Relaxed structures: I4/mcm Ba3SiO5(110) on I41/amd TiO2(101)

1 cell of Ba3SiO5(110) on 3 of TiO2(101), with [1-1-1] along [1-3-1]; the film is strained by +1.0% and −0.1% in the plane and −0.3% along its normal. The learned potential PET-MAD placed the film on the substrate, for up to three pairs of terminations. DFT then relaxed up to 6 Å on each side of the interface, with the rest of the substrate held and the rest of the film rigid, and the same atoms of each slab alone.

The interface (24 Ba, 112 O, 8 Si and 36 Ti atoms), relaxed in r2SCAN+rVV10:
180
Lattice="-5.678 -5.1208 0 5.678 -5.1208 0 0 0 56" pbc="T T F"
O -0.004 -9.292 7.452
O -1.897 -4.171 7.452
O 1.888 -4.171 7.452
O -1.895 -7.179 8.085
O 1.89 -7.179 8.085
O -0.002 -2.058 8.085
Ti -0.004 -7.681 8.306
Ti -1.896 -2.56 8.306
Ti 1.889 -2.56 8.306
O -3.788 -5.726 8.856
O -0.003 -5.726 8.856
O 3.782 -5.726 8.856
Ti -1.901 -5.349 8.874
Ti 1.884 -5.349 8.874
Ti -0.009 -0.228 8.874
O -0.002 -8.616 9.815
O -1.895 -3.495 9.815
O 1.891 -3.495 9.815
O -1.894 -5.74 10.913
O 1.891 -5.74 10.913
O -0.001 -0.619 10.913
Ti 0.004 -9.104 11.71
Ti -1.888 -3.983 11.71
Ti 1.897 -3.983 11.71
O -3.785 -3.581 11.836
O 0 -3.581 11.836
O 3.785 -3.581 11.836
O 0 -7.223 12.392
O -1.893 -2.102 12.392
O 1.893 -2.102 12.392
Ti -1.893 -6.856 12.538
Ti 1.893 -6.856 12.538
Ti 0 -1.735 12.538
O 0 -10.133 13.271
O -1.893 -5.012 13.271
O 1.893 -5.012 13.271
O -1.893 -7.189 14.442
O 1.893 -7.189 14.442
O 0 -2.068 14.442
Ti -1.893 -5.345 15.175
Ti 1.893 -5.345 15.175
Ti 0 -0.224 15.175
O -3.785 -4.978 15.322
O 0 -4.978 15.322
O 3.785 -4.978 15.322
O 0 -8.622 15.909
O -1.893 -3.501 15.909
O 1.893 -3.501 15.909
Ti -1.893 -8.255 16.055
Ti 1.893 -8.255 16.055
Ti 0 -3.134 16.055
O -1.893 -6.411 16.788
O 1.893 -6.411 16.788
O 0 -1.291 16.788
O -3.785 -3.467 17.959
O 0 -3.467 17.959
O 3.785 -3.467 17.959
Ti -1.893 -6.744 18.693
Ti 1.893 -6.744 18.693
Ti 0 -1.623 18.693
O -3.785 -6.377 18.839
O 0 -6.377 18.839
O 3.785 -6.377 18.839
O 0 -10.021 19.426
O -1.893 -4.9 19.426
O 1.893 -4.9 19.426
Ti -3.785 -4.533 19.572
Ti 0 -4.533 19.572
Ti 3.785 -4.533 19.572
O -1.893 -7.81 20.305
O 1.893 -7.81 20.305
O 0 -2.69 20.305
O -3.785 -4.866 21.477
O 0 -4.866 21.477
O 3.785 -4.866 21.477
Ti -1.893 -8.143 22.21
Ti 1.893 -8.143 22.21
Ti 0 -3.022 22.21
O 1.897 -2.647 22.337
O -0.001 -7.787 22.361
O -1.889 -2.681 22.352
O -1.894 -6.296 22.938
O 1.891 -6.32 22.942
O 0.002 -1.173 22.873
Ti -3.784 -5.926 22.981
Ti 0.007 -5.941 23.1
Ti 3.792 -5.944 23.114
O -3.757 -4.077 23.841
O 0.052 -4.105 23.837
O 3.755 -4.111 23.83
O -3.897 -6.247 24.87
O -0.035 -6.325 25.006
O 3.859 -6.339 24.97
Ti 3.817 -4.658 25.73
Ti 0.016 -4.561 25.725
Ti -3.734 -4.373 25.749
O -0.002 -9.229 25.899
O 1.905 -4.182 25.944
O -1.85 -4.051 25.902
Ti 1.887 -2.106 26.316
O -2.005 -7.748 26.517
O 1.876 -7.862 26.832
Ti -0.096 -7.44 26.767
O 0.137 -2.697 26.751
Ti -1.751 -2.387 27.098
O -3.649 -5.652 27.297
O 3.764 -5.662 27.401
O 0.05 -5.586 27.381
O -0.492 -7.911 28.497
Ba 1.934 -4.418 28.711
O -1.686 -3.22 28.664
Ba -1.671 -5.91 29.263
Ba 1.533 -8.826 29.387
O 2.563 -6.314 30.298
O 0.783 -0.974 30.314
O 0.461 -4.941 31.208
Ba -1.067 -2.77 31.346
Si 1.53 -6.151 31.547
Si -3.974 -6.149 31.644
O -3.002 -7.475 31.661
O -2.965 -4.842 31.685
Ba 4.436 -4.257 31.651
O 0.648 -7.516 31.774
O 2.48 -5.863 32.858
O 0.663 -1.018 32.915
Ba -1.164 -6.08 33.376
O -1.17 -3.492 34.037
O -1.196 -8.726 34.087
Ba 1.683 -8.67 34.1
Ba 1.634 -3.516 34.162
Ba 4.481 -6.116 34.809
O -3.044 -6.121 35.354
O 0.65 -6.112 35.356
Ba -1.202 -7.985 36.667
O 2.631 -7.427 36.668
Si -4.032 -6.113 36.666
Si 1.639 -6.119 36.668
O -5.024 -4.804 36.667
O 2.631 -4.813 36.666
Ba -1.194 -4.249 36.667
O 0.652 -2.297 36.666
O -3.044 -6.125 37.978
O 0.651 -6.108 37.979
Ba 4.48 -6.116 38.525
O -1.2 -8.677 39.223
Ba 1.64 -8.676 39.222
O -1.201 -3.557 39.223
Ba 1.64 -3.554 39.221
Ba -1.197 -6.116 39.92
O 2.634 -6.121 40.465
O 0.65 -0.991 40.467
O -3.047 -7.427 41.779
O 0.652 -7.418 41.777
Si -4.039 -6.119 41.778
Si 1.645 -6.113 41.777
O -3.046 -4.813 41.777
O 0.654 -4.804 41.777
Ba 4.484 -4.249 41.778
Ba -1.202 -2.864 41.778
O 2.634 -6.125 43.088
O 0.651 -0.987 43.09
Ba -1.199 -6.115 43.67
Ba 1.643 -8.672 44.387
O -1.205 -8.61 44.424
O -1.204 -3.623 44.426
Ba 1.641 -3.555 44.388
Ba 4.483 -6.115 44.996
O -3.238 -6.123 45.559
O 0.844 -6.117 45.558
Ba -1.2 -7.865 46.996
O 2.808 -7.386 47.005
Si -4.119 -6.121 46.962
Si 1.724 -6.117 46.963
O -5.204 -4.851 47
O 2.811 -4.848 47.005
Ba -1.2 -4.372 47
O 0.472 -2.268 47.004
O -3.016 -6.121 48.129
O 0.619 -6.114 48.128
Ba 4.479 -6.119 48.533

The strained slab of I4/mcm Ba3SiO5(110) alone (24 Ba, 40 O and 8 Si atoms), relaxed in r2SCAN+rVV10:
72
Lattice="-5.678 -5.1208 0 5.678 -5.1208 0 0 0 33.6" pbc="T T F"
O -1.566 -8.389 7.094
O -1.568 -3.835 7.094
Ba -3.94 -3.565 7.242
Ba 1.74 -3.539 7.243
Ba -1.122 -6.112 7.782
O 2.204 -6.112 8.068
O 1.02 -0.991 8.108
Ba 4.495 -4.294 9.482
Ba -1.184 -2.808 9.481
Si -3.95 -6.112 9.581
Si 1.564 -6.112 9.57
O -2.993 -7.437 9.71
O 0.611 -7.442 9.708
O -2.994 -4.786 9.71
O 0.612 -4.781 9.707
O 2.734 -6.112 10.707
O 0.585 -0.991 10.751
Ba -1.196 -6.111 11.454
O -1.208 -8.715 12.102
Ba 1.652 -8.679 12.109
O -1.209 -3.508 12.102
Ba 1.651 -3.542 12.109
Ba 4.486 -6.111 12.804
O -3.04 -6.116 13.349
O 0.655 -6.106 13.351
Ba -1.198 -7.979 14.662
O 2.636 -7.422 14.663
Si -4.028 -6.108 14.661
Si 1.644 -6.113 14.663
O -5.019 -4.799 14.662
O 2.636 -4.807 14.661
Ba -1.189 -4.244 14.662
O 0.656 -2.292 14.661
O -3.039 -6.119 15.973
O 0.656 -6.103 15.974
Ba 4.485 -6.111 16.52
O -1.195 -8.672 17.218
Ba 1.645 -8.671 17.218
O -1.196 -3.551 17.218
Ba 1.645 -3.549 17.216
Ba -1.192 -6.111 17.915
O 2.638 -6.116 18.46
O 0.655 -0.986 18.462
O -3.042 -7.422 19.774
O 0.656 -7.412 19.772
Si -4.034 -6.113 19.773
Si 1.65 -6.108 19.772
O -3.042 -4.807 19.772
O 0.659 -4.799 19.772
Ba 4.489 -4.244 19.773
Ba -1.197 -2.858 19.773
O 2.639 -6.119 21.083
O 0.655 -0.982 21.085
Ba -1.194 -6.11 21.665
Ba 1.648 -8.666 22.382
O -1.2 -8.604 22.419
O -1.199 -3.618 22.421
Ba 1.646 -3.549 22.383
Ba 4.488 -6.11 22.991
O -3.233 -6.118 23.553
O 0.849 -6.112 23.553
Ba -1.195 -7.86 24.991
O 2.813 -7.381 25
Si -4.114 -6.115 24.957
Si 1.728 -6.111 24.958
O -5.199 -4.846 24.995
O 2.816 -4.843 25
Ba -1.196 -4.367 24.995
O 0.477 -2.263 24.999
O -3.011 -6.116 26.124
O 0.624 -6.108 26.123
Ba 4.484 -6.114 26.528

The interface (24 Ba, 112 O, 8 Si and 36 Ti atoms), relaxed in r2SCAN+rVV10:
180
Lattice="-5.678 -5.1208 0 5.678 -5.1208 0 0 0 56" pbc="T T F"
O -0.004 -9.292 7.007
O -1.897 -4.171 7.007
O 1.888 -4.171 7.007
O -1.895 -7.179 7.64
O 1.89 -7.179 7.64
O -0.002 -2.058 7.64
Ti -0.004 -7.681 7.862
Ti -1.896 -2.56 7.862
Ti 1.889 -2.56 7.862
O -3.788 -5.726 8.411
O -0.003 -5.726 8.411
O 3.782 -5.726 8.411
Ti -1.901 -5.349 8.429
Ti 1.884 -5.349 8.429
Ti -0.009 -0.228 8.429
O -0.002 -8.616 9.371
O -1.895 -3.495 9.371
O 1.891 -3.495 9.371
O -1.894 -5.74 10.468
O 1.891 -5.74 10.468
O -0.001 -0.619 10.468
Ti 0.004 -9.104 11.265
Ti -1.888 -3.983 11.265
Ti 1.897 -3.983 11.265
O -3.785 -3.581 11.392
O 0 -3.581 11.392
O 3.785 -3.581 11.392
O 0 -7.223 11.947
O -1.893 -2.102 11.947
O 1.893 -2.102 11.947
Ti -1.893 -6.856 12.093
Ti 1.893 -6.856 12.093
Ti 0 -1.735 12.093
O 0 -10.133 12.826
O -1.893 -5.012 12.826
O 1.893 -5.012 12.826
O -1.893 -7.189 13.998
O 1.893 -7.189 13.998
O 0 -2.068 13.998
Ti -1.893 -5.345 14.731
Ti 1.893 -5.345 14.731
Ti 0 -0.224 14.731
O -3.785 -4.978 14.877
O 0 -4.978 14.877
O 3.785 -4.978 14.877
O 0 -8.622 15.464
O -1.893 -3.501 15.464
O 1.893 -3.501 15.464
Ti -1.893 -8.255 15.61
Ti 1.893 -8.255 15.61
Ti 0 -3.134 15.61
O -1.893 -6.411 16.344
O 1.893 -6.411 16.344
O 0 -1.291 16.344
O -3.785 -3.467 17.515
O 0 -3.467 17.515
O 3.785 -3.467 17.515
Ti -1.893 -6.744 18.248
Ti 1.893 -6.744 18.248
Ti 0 -1.623 18.248
O -3.785 -6.377 18.394
O 0 -6.377 18.394
O 3.785 -6.377 18.394
O 0 -10.021 18.982
O -1.893 -4.9 18.982
O 1.893 -4.9 18.982
Ti -3.785 -4.533 19.127
Ti 0 -4.533 19.127
Ti 3.785 -4.533 19.127
O -1.893 -7.81 19.861
O 1.893 -7.81 19.861
O 0 -2.69 19.861
O -3.785 -4.866 21.032
O 0 -4.866 21.032
O 3.785 -4.866 21.032
Ti -1.893 -8.143 21.765
Ti 1.893 -8.143 21.765
Ti 0 -3.022 21.765
O 0 -7.797 21.908
O -1.904 -2.663 21.885
O 1.898 -2.67 21.901
O 0.005 -1.17 22.433
O -1.903 -6.313 22.488
O 1.898 -6.312 22.486
Ti -3.789 -5.924 22.576
Ti 3.779 -5.927 22.557
Ti -0.006 -5.914 22.69
O -3.802 -4.147 23.415
O -0.03 -4.093 23.369
O 3.788 -4.13 23.402
O 3.881 -6.369 24.436
O -3.825 -6.371 24.503
O 0.011 -6.327 24.526
Ti -3.791 -4.503 25.346
Ti 3.744 -4.466 25.329
Ti -0.009 -4.62 25.369
O -1.896 -4.179 25.444
O 1.867 -4.124 25.393
O -0.012 -9.326 25.585
Ti -1.86 -2.218 25.91
Ti 1.85 -2.21 26.001
O 1.954 -7.826 26.054
O -1.955 -7.844 26.237
O -0.018 -2.656 26.273
Ti 0.077 -7.431 26.422
O 3.637 -5.735 26.804
O -0.044 -5.588 26.899
O -3.769 -5.741 26.956
O 0.149 -7.878 28.087
Ba 5.23 -5.102 28.648
Ba -1.624 -6.066 28.977
O -0.559 -3.854 29.937
O 3.364 -3.503 29.856
Ba 1.497 -5.643 31.156
Si -1.47 -8.683 31.262
O -2.565 -5.022 31.298
O 5.182 -4.891 31.278
Si -1.497 -3.754 31.27
Ba 1.231 -1.895 31.346
O -0.533 -7.354 31.421
O -2.339 -2.371 31.459
O -0.421 -3.867 32.527
O 3.098 -3.658 32.467
Ba 1.359 -8.81 32.983
O 1.416 -6.24 33.72
O 1.295 -1.218 33.705
Ba 4.163 -6.277 33.819
Ba -1.461 -6.238 33.765
Ba 1.35 -3.738 34.465
O -0.498 -8.864 35.01
O -2.481 -3.733 35.012
Si -1.486 -8.856 36.322
O -2.477 -7.547 36.323
Ba 1.353 -6.992 36.323
Ba -4.333 -5.606 36.323
O -0.5 -5.049 36.324
O 3.199 -5.04 36.322
Si -1.492 -3.74 36.323
O -0.5 -2.435 36.322
O -0.497 -8.867 37.633
O -2.481 -3.73 37.635
Ba 1.349 -3.738 38.181
O -4.331 -6.299 38.879
Ba -1.491 -6.298 38.878
O 1.346 -6.299 38.878
Ba 4.187 -6.297 38.877
Ba 1.35 -8.859 39.576
O -0.498 -3.743 40.121
O 3.197 -3.734 40.123
Si -1.492 -8.861 41.434
O -0.5 -7.555 41.432
Ba 1.345 -5.606 41.434
O -2.479 -5.04 41.433
O 5.178 -5.049 41.435
Si -1.486 -3.735 41.433
O -2.477 -2.426 41.433
Ba 1.353 -1.871 41.434
O -0.497 -3.746 42.744
O 3.197 -3.73 42.746
Ba 1.349 -8.859 43.291
Ba -1.548 -6.272 43.953
Ba 4.237 -6.277 44.038
O -4.287 -6.242 43.974
O 1.243 -6.351 44.074
Ba 1.319 -3.694 44.679
O -0.48 -8.899 45.279
O -2.371 -3.794 45.254
O -2.565 -7.626 46.438
O 3.085 -5.108 46.435
O -0.415 -2.259 46.381
Ba 1.154 -6.989 46.527
Si 4.112 -3.808 46.504
Si -1.405 -3.567 46.57
Ba -4.119 -5.503 46.744
O -0.354 -4.823 46.78
O -2.423 -3.285 47.816
O -0.738 -9.026 47.896
Ba 1.529 -3.668 48.454
Ba 4.339 -6.244 48.817
O 0.913 -1.608 49.004

The strained slab of I4/mcm Ba3SiO5(110) alone (24 Ba, 40 O and 8 Si atoms), relaxed in r2SCAN+rVV10:
72
Lattice="-5.678 -5.1208 0 5.678 -5.1208 0 0 0 33.6" pbc="T T F"
O 0.917 -6.74 6.665
Ba -1.337 -6.237 6.871
Ba 1.448 -8.818 7.31
O -0.689 -3.917 7.798
O 3.273 -3.301 7.848
Ba 1.583 -5.516 8.929
O 5.269 -4.873 8.97
Si -1.417 -8.696 9.117
O -2.583 -5.127 9.214
Si -1.557 -3.826 9.168
O -2.557 -2.527 9.24
Ba 1.153 -1.9 9.166
O -0.384 -7.418 9.272
O -0.49 -3.807 10.413
O 3.277 -3.738 10.426
Ba 1.321 -8.834 11.011
Ba -1.442 -6.292 11.64
O 1.249 -1.246 11.603
O 1.4 -6.257 11.687
Ba 4.132 -6.294 11.725
Ba 1.349 -3.755 12.386
O -0.499 -8.881 12.931
O -2.482 -3.751 12.933
Si -1.487 -8.873 14.243
O -2.478 -7.564 14.244
Ba 1.352 -7.009 14.244
Ba -4.335 -5.623 14.244
O -0.501 -5.066 14.245
O 3.197 -5.057 14.243
Si -1.494 -3.757 14.245
O -0.501 -2.452 14.243
O -0.498 -8.884 15.555
O -2.482 -3.747 15.556
Ba 1.348 -3.755 16.102
O -4.332 -6.316 16.8
Ba -1.492 -6.315 16.799
O 1.345 -6.316 16.799
Ba 4.186 -6.314 16.797
Ba 1.349 -8.876 17.497
O -0.499 -3.76 18.042
O 3.196 -3.751 18.044
Si -1.493 -8.878 19.355
O -0.501 -7.572 19.354
Ba 1.343 -5.623 19.355
O -2.481 -5.057 19.354
O 5.177 -5.066 19.356
Si -1.487 -3.752 19.354
O -2.478 -2.443 19.354
Ba 1.352 -1.888 19.355
O -0.498 -3.763 20.665
O 3.196 -3.747 20.667
Ba 1.348 -8.876 21.212
O -4.288 -6.259 21.895
Ba -1.549 -6.289 21.874
O 1.242 -6.368 21.995
Ba 4.236 -6.294 21.959
Ba 1.318 -3.711 22.6
O -0.481 -8.916 23.2
O -2.372 -3.811 23.175
O -0.416 -2.276 24.302
O -2.566 -7.643 24.359
Ba 1.153 -7.006 24.448
O 3.084 -5.125 24.356
Si 4.111 -3.825 24.425
Si -1.406 -3.584 24.491
Ba -4.12 -5.52 24.665
O -0.356 -4.84 24.701
O -2.424 -3.302 25.737
O -0.739 -9.043 25.817
Ba 1.528 -3.685 26.375
Ba 4.338 -6.261 26.738
O 0.912 -1.625 26.925

The interface (24 Ba, 112 O, 8 Si and 36 Ti atoms), relaxed in r2SCAN+rVV10:
180
Lattice="-5.678 -5.1208 0 5.678 -5.1208 0 0 0 53.76" pbc="T T F"
O -0.004 -9.292 6.662
O -1.897 -4.171 6.662
O 1.888 -4.171 6.662
O -1.895 -7.179 7.295
O 1.89 -7.179 7.295
O -0.002 -2.058 7.295
Ti -0.004 -7.681 7.517
Ti -1.896 -2.56 7.517
Ti 1.889 -2.56 7.517
O -3.788 -5.726 8.066
O -0.003 -5.726 8.066
O 3.782 -5.726 8.066
Ti -1.901 -5.349 8.085
Ti 1.884 -5.349 8.085
Ti -0.009 -0.228 8.085
O -0.002 -8.616 9.026
O -1.895 -3.495 9.026
O 1.891 -3.495 9.026
O -1.894 -5.74 10.123
O 1.891 -5.74 10.123
O -0.001 -0.619 10.123
Ti 0.004 -9.104 10.921
Ti -1.888 -3.983 10.921
Ti 1.897 -3.983 10.921
O -3.785 -3.581 11.047
O 0 -3.581 11.047
O 3.785 -3.581 11.047
O 0 -7.223 11.602
O -1.893 -2.102 11.602
O 1.893 -2.102 11.602
Ti -1.893 -6.856 11.748
Ti 1.893 -6.856 11.748
Ti 0 -1.735 11.748
O 0 -10.133 12.481
O -1.893 -5.012 12.481
O 1.893 -5.012 12.481
O -1.893 -7.189 13.653
O 1.893 -7.189 13.653
O 0 -2.068 13.653
Ti -1.893 -5.345 14.386
Ti 1.893 -5.345 14.386
Ti 0 -0.224 14.386
O -3.785 -4.978 14.532
O 0 -4.978 14.532
O 3.785 -4.978 14.532
O 0 -8.622 15.119
O -1.893 -3.501 15.119
O 1.893 -3.501 15.119
Ti -1.893 -8.255 15.265
Ti 1.893 -8.255 15.265
Ti 0 -3.134 15.265
O -1.893 -6.411 15.999
O 1.893 -6.411 15.999
O 0 -1.291 15.999
O -3.785 -3.467 17.17
O 0 -3.467 17.17
O 3.785 -3.467 17.17
Ti -1.893 -6.744 17.903
Ti 1.893 -6.744 17.903
Ti 0 -1.623 17.903
O -3.785 -6.377 18.049
O 0 -6.377 18.049
O 3.785 -6.377 18.049
O 0 -10.021 18.637
O -1.893 -4.9 18.637
O 1.893 -4.9 18.637
Ti -3.785 -4.533 18.783
Ti 0 -4.533 18.783
Ti 3.785 -4.533 18.783
O -1.893 -7.81 19.516
O 1.893 -7.81 19.516
O 0 -2.69 19.516
O -3.785 -4.866 20.687
O 0 -4.866 20.687
O 3.785 -4.866 20.687
Ti -1.893 -8.143 21.421
Ti 1.893 -8.143 21.421
Ti 0 -3.022 21.421
O 0 -7.777 21.542
O -1.894 -2.667 21.567
O 1.895 -2.667 21.567
O -1.893 -6.296 22.102
O 1.893 -6.297 22.106
Ti 0.001 -5.926 22.162
O 0 -1.198 22.183
Ti -3.783 -5.94 22.333
Ti 3.785 -5.939 22.333
O 0.001 -4.072 23.039
O -3.817 -4.119 23.051
O 3.818 -4.119 23.051
O -0.005 -6.236 24.023
O -3.687 -6.341 24.234
O 3.689 -6.341 24.234
Ti -3.756 -4.596 24.959
Ti 3.758 -4.597 24.961
Ti 0.001 -4.349 24.981
O 0 -9.219 25.082
O -1.922 -4.072 25.127
O 1.923 -4.072 25.126
Ti -0.001 -7.218 25.433
O -1.804 -7.759 25.897
O 1.805 -7.758 25.895
O 0 -2.685 25.939
Ti -1.973 -2.272 26.128
Ti 1.973 -2.272 26.129
O 0.002 -5.669 26.43
O -3.956 -5.625 26.598
O 3.957 -5.625 26.598
Ba 0.002 -8.921 27.788
O -2.024 -3.02 27.9
O 2.025 -3.019 27.901
Ba 0.001 -5.165 29.059
Si -2.898 -3.197 29.318
Si 2.899 -3.196 29.318
Ba 0 -1.504 29.318
O -1.693 -7.115 29.453
O 1.695 -7.116 29.453
O -3.779 -4.565 29.464
O 3.78 -4.565 29.463
O -1.737 -3.18 30.47
O 1.739 -3.179 30.471
Ba 0.001 -8.357 31.23
Ba -2.801 -5.789 31.806
Ba 2.804 -5.789 31.806
O 0 -5.747 31.825
O -0.001 -0.752 31.79
Ba 0.001 -3.259 32.547
O -1.846 -8.376 33.089
O 1.848 -8.366 33.091
Ba 0.004 -6.503 34.402
Ba 5.674 -5.118 34.402
O -1.849 -4.561 34.403
O 1.85 -4.552 34.401
Si -2.841 -3.252 34.402
Si 2.844 -3.247 34.401
O -1.848 -1.946 34.401
O 1.852 -1.938 34.401
O -1.846 -8.379 35.712
O 1.849 -8.362 35.714
Ba 0.001 -3.25 36.26
Ba -2.84 -5.81 36.957
O -0.003 -5.811 36.957
Ba 2.839 -5.809 36.955
O -0.002 -0.69 36.957
Ba 0.002 -8.371 37.654
O -1.846 -3.255 38.2
O 1.848 -3.245 38.202
O -1.848 -7.067 39.511
O 1.852 -7.059 39.512
Ba -0.004 -5.118 39.513
O -3.828 -4.552 39.511
O 3.829 -4.561 39.514
Si 2.837 -3.252 39.513
Si -2.834 -3.247 39.511
Ba 0.004 -1.383 39.512
O -1.846 -3.258 40.823
O 1.849 -3.242 40.824
Ba 0.001 -8.37 41.37
Ba -2.839 -5.809 42.066
O -0.002 -5.811 42.068
Ba 2.838 -5.81 42.068
O -0.003 -0.69 42.068
Ba -0.008 -3.249 42.726
O 1.784 -8.374 43.412
O -1.75 -8.373 43.465
O -1.807 -4.578 44.49
O 1.806 -4.58 44.474
O -1.807 -1.925 44.485
O 1.806 -1.924 44.474
Si -2.766 -3.251 44.6
Si 2.762 -3.252 44.608
Ba 0.017 -10.2 44.705
Ba 0.018 -6.543 44.699
O 3.399 -3.251 46.11
O -3.503 -3.249 46.058
Ba 0.09 -3.248 46.412
Ba -2.723 -5.794 46.946
Ba 2.94 -5.828 46.946
O -0.371 -5.526 47.096
O -0.384 -0.976 47.097

The strained slab of I4/mcm Ba3SiO5(110) alone (24 Ba, 40 O and 8 Si atoms), relaxed in r2SCAN+rVV10:
72
Lattice="-5.678 -5.1208 0 5.678 -5.1208 0 0 0 33.6" pbc="T T F"
Ba 0.001 -8.391 7.083
O -1.812 -3.272 7.485
O 1.814 -3.267 7.485
O -1.677 -7.122 8.626
O 1.681 -7.123 8.625
Ba 0.002 -5.017 8.629
O -3.999 -4.539 8.623
O 4 -4.538 8.623
Ba 0 -1.524 8.628
Si -2.914 -3.272 8.655
Si 2.916 -3.269 8.655
O -2.029 -3.273 10.056
O 2.03 -3.27 10.056
Ba 0.003 -8.391 10.613
Ba -2.837 -5.83 11.211
O 0 -5.758 11.186
Ba 2.841 -5.83 11.211
O -0.001 -0.782 11.185
Ba 0.001 -3.27 11.951
O -1.845 -8.395 12.515
O 1.849 -8.386 12.517
Ba 0.005 -6.523 13.828
O -1.848 -4.58 13.829
O 1.851 -4.571 13.827
Si -2.84 -3.272 13.828
Si 2.845 -3.267 13.827
O -1.847 -1.966 13.827
O 1.853 -1.957 13.828
Ba -0.003 -0.017 13.828
O -1.845 -8.399 15.138
O 1.85 -8.382 15.14
Ba 0.002 -3.269 15.686
Ba -2.839 -5.829 16.383
O -0.002 -5.831 16.383
Ba 2.839 -5.828 16.381
O -0.001 -0.709 16.384
Ba 0.002 -8.39 17.081
O -1.845 -3.275 17.626
O 1.849 -3.265 17.628
O -1.847 -7.087 18.937
O 1.853 -7.078 18.938
Ba -0.003 -5.138 18.939
O -3.827 -4.571 18.938
O 3.83 -4.58 18.94
Si -2.833 -3.267 18.938
Si 2.838 -3.272 18.939
Ba 0.005 -1.402 18.938
O -1.845 -3.278 20.249
O 1.85 -3.261 20.25
Ba 0.001 -8.39 20.796
Ba -2.838 -5.828 21.492
O -0.001 -5.83 21.494
Ba 2.839 -5.829 21.494
O -0.002 -0.71 21.494
Ba -0.008 -3.268 22.152
O 1.785 -8.393 22.838
O -1.75 -8.393 22.891
O -1.806 -4.598 23.916
O 1.807 -4.6 23.899
O -1.806 -1.945 23.911
O 1.807 -1.944 23.9
Si -2.766 -3.271 24.026
Si 2.763 -3.272 24.034
Ba 0.017 -10.219 24.131
Ba 0.019 -6.563 24.125
O -3.502 -3.269 25.484
O 3.4 -3.271 25.536
Ba 0.091 -3.267 25.838
Ba -2.722 -5.814 26.372
Ba 2.941 -5.847 26.372
O -0.37 -5.546 26.522
O -0.383 -0.995 26.523
